Relaxed structures from a DFT study of a single Mo adatom on bare WC(0001), ending in W

They can include metastable forms and reference structures, such as a clean host or a free molecule. Learned potentials proposed many of the starting structures, and made any amorphous part.

A clean slab (C36W48), relaxed in r2SCAN+rVV10 with the first 36 atoms held:
84
Lattice="10.0706 0 0 -5.0353 8.7213 0 0 0 24" pbc="T T F"
W 0 0 2
W 5.035 0 2
W 2.518 1.454 2
W 7.553 1.454 2
W 0 2.907 2
W 5.035 2.907 2
W -2.518 4.361 2
W 2.518 4.361 2
W 0 5.814 2
W 5.035 5.814 2
W -2.518 7.268 2
W 2.518 7.268 2
C 1.678 0 3.416
C 6.714 0 3.416
C -0.839 1.454 3.416
C 4.196 1.454 3.416
C 1.678 2.907 3.416
C 6.714 2.907 3.416
C -0.839 4.361 3.416
C 4.196 4.361 3.416
C -3.357 5.814 3.416
C 1.678 5.814 3.416
C -0.839 7.268 3.416
C 4.196 7.268 3.416
W 0 0 4.833
W 5.035 0 4.833
W 2.518 1.454 4.833
W 7.553 1.454 4.833
W 0 2.907 4.833
W 5.035 2.907 4.833
W -2.518 4.361 4.833
W 2.518 4.361 4.833
W 0 5.814 4.833
W 5.035 5.814 4.833
W -2.518 7.268 4.833
W 2.518 7.268 4.833
C 1.678 0 6.253
C 6.714 0 6.253
C -0.839 1.454 6.253
C 4.196 1.454 6.253
C 1.678 2.907 6.253
C 6.714 2.907 6.253
C -0.839 4.361 6.253
C 4.196 4.361 6.253
C -3.357 5.814 6.253
C 1.678 5.814 6.253
C -0.839 7.268 6.253
C 4.196 7.268 6.253
W 0 0 7.67
W 5.035 0 7.67
W 2.518 1.454 7.67
W 7.553 1.454 7.67
W 0 2.907 7.67
W 5.035 2.907 7.67
W -2.518 4.361 7.67
W 2.518 4.361 7.67
W 0 5.814 7.67
W 5.035 5.814 7.67
W -2.518 7.268 7.67
W 2.518 7.268 7.67
C 1.678 0 9.104
C 6.714 0 9.104
C -0.839 1.454 9.104
C 4.196 1.454 9.104
C 1.678 2.907 9.104
C 6.714 2.907 9.104
C -0.839 4.361 9.104
C 4.196 4.361 9.104
C -3.357 5.814 9.104
C 1.678 5.814 9.104
C -0.839 7.268 9.104
C 4.196 7.268 9.104
W 0 0 10.459
W 5.035 0 10.459
W 2.518 1.454 10.459
W 7.553 1.454 10.459
W 0 2.907 10.459
W 5.035 2.907 10.459
W -2.518 4.361 10.459
W 2.518 4.361 10.459
W 0 5.814 10.459
W 5.035 5.814 10.459
W -2.518 7.268 10.459
W 2.518 7.268 10.459

A clean slab (C36W48), relaxed in rev-vdW-DF2 with the first 36 atoms held:
84
Lattice="10.0706 0 0 -5.0353 8.7213 0 0 0 24" pbc="T T F"
W 0 0 2
W 5.035 0 2
W 2.518 1.454 2
W 7.553 1.454 2
W 0 2.907 2
W 5.035 2.907 2
W -2.518 4.361 2
W 2.518 4.361 2
W 0 5.814 2
W 5.035 5.814 2
W -2.518 7.268 2
W 2.518 7.268 2
C 1.678 0 3.416
C 6.714 0 3.416
C -0.839 1.454 3.416
C 4.196 1.454 3.416
C 1.678 2.907 3.416
C 6.714 2.907 3.416
C -0.839 4.361 3.416
C 4.196 4.361 3.416
C -3.357 5.814 3.416
C 1.678 5.814 3.416
C -0.839 7.268 3.416
C 4.196 7.268 3.416
W 0 0 4.833
W 5.035 0 4.833
W 2.518 1.454 4.833
W 7.553 1.454 4.833
W 0 2.907 4.833
W 5.035 2.907 4.833
W -2.518 4.361 4.833
W 2.518 4.361 4.833
W 0 5.814 4.833
W 5.035 5.814 4.833
W -2.518 7.268 4.833
W 2.518 7.268 4.833
C 1.678 0 6.259
C 6.714 0 6.259
C -0.839 1.454 6.259
C 4.196 1.454 6.259
C 1.678 2.907 6.259
C 6.714 2.907 6.259
C -0.839 4.361 6.259
C 4.196 4.361 6.259
C -3.357 5.814 6.259
C 1.678 5.814 6.259
C -0.839 7.268 6.259
C 4.196 7.268 6.259
W 0 0 7.682
W 5.035 0 7.682
W 2.518 1.454 7.682
W 7.553 1.454 7.682
W 0 2.907 7.682
W 5.035 2.907 7.682
W -2.518 4.361 7.682
W 2.518 4.361 7.682
W 0 5.814 7.682
W 5.035 5.814 7.682
W -2.518 7.268 7.682
W 2.518 7.268 7.682
C 1.678 0 9.122
C 6.714 0 9.122
C -0.839 1.454 9.122
C 4.196 1.454 9.122
C 1.678 2.907 9.122
C 6.714 2.907 9.122
C -0.839 4.361 9.122
C 4.196 4.361 9.122
C -3.357 5.814 9.122
C 1.678 5.814 9.122
C -0.839 7.268 9.122
C 4.196 7.268 9.122
W 0 0 10.482
W 5.035 0 10.482
W 2.518 1.454 10.482
W 7.553 1.454 10.482
W 0 2.907 10.482
W 5.035 2.907 10.482
W -2.518 4.361 10.482
W 2.518 4.361 10.482
W 0 5.814 10.482
W 5.035 5.814 10.482
W -2.518 7.268 10.482
W 2.518 7.268 10.482

A clean slab (C36W48), relaxed in RPBE with the first 36 atoms held:
84
Lattice="10.0706 0 0 -5.0353 8.7213 0 0 0 24" pbc="T T F"
W 0 0 2
W 5.035 0 2
W 2.518 1.454 2
W 7.553 1.454 2
W 0 2.907 2
W 5.035 2.907 2
W -2.518 4.361 2
W 2.518 4.361 2
W 0 5.814 2
W 5.035 5.814 2
W -2.518 7.268 2
W 2.518 7.268 2
C 1.678 0 3.416
C 6.714 0 3.416
C -0.839 1.454 3.416
C 4.196 1.454 3.416
C 1.678 2.907 3.416
C 6.714 2.907 3.416
C -0.839 4.361 3.416
C 4.196 4.361 3.416
C -3.357 5.814 3.416
C 1.678 5.814 3.416
C -0.839 7.268 3.416
C 4.196 7.268 3.416
W 0 0 4.833
W 5.035 0 4.833
W 2.518 1.454 4.833
W 7.553 1.454 4.833
W 0 2.907 4.833
W 5.035 2.907 4.833
W -2.518 4.361 4.833
W 2.518 4.361 4.833
W 0 5.814 4.833
W 5.035 5.814 4.833
W -2.518 7.268 4.833
W 2.518 7.268 4.833
C 1.678 0 6.272
C 6.714 0 6.272
C -0.839 1.454 6.272
C 4.196 1.454 6.272
C 1.678 2.907 6.272
C 6.714 2.907 6.272
C -0.839 4.361 6.272
C 4.196 4.361 6.272
C -3.357 5.814 6.272
C 1.678 5.814 6.272
C -0.839 7.268 6.272
C 4.196 7.268 6.272
W 0 0 7.703
W 5.035 0 7.703
W 2.518 1.454 7.703
W 7.553 1.454 7.703
W 0 2.907 7.703
W 5.035 2.907 7.703
W -2.518 4.361 7.703
W 2.518 4.361 7.703
W 0 5.814 7.703
W 5.035 5.814 7.703
W -2.518 7.268 7.703
W 2.518 7.268 7.703
C 1.678 0 9.155
C 6.714 0 9.155
C -0.839 1.454 9.155
C 4.196 1.454 9.155
C 1.678 2.907 9.155
C 6.714 2.907 9.155
C -0.839 4.361 9.155
C 4.196 4.361 9.155
C -3.357 5.814 9.155
C 1.678 5.814 9.155
C -0.839 7.268 9.155
C 4.196 7.268 9.155
W 0 0 10.525
W 5.035 0 10.525
W 2.518 1.454 10.525
W 7.553 1.454 10.525
W 0 2.907 10.525
W 5.035 2.907 10.525
W -2.518 4.361 10.525
W 2.518 4.361 10.525
W 0 5.814 10.525
W 5.035 5.814 10.525
W -2.518 7.268 10.525
W 2.518 7.268 10.525
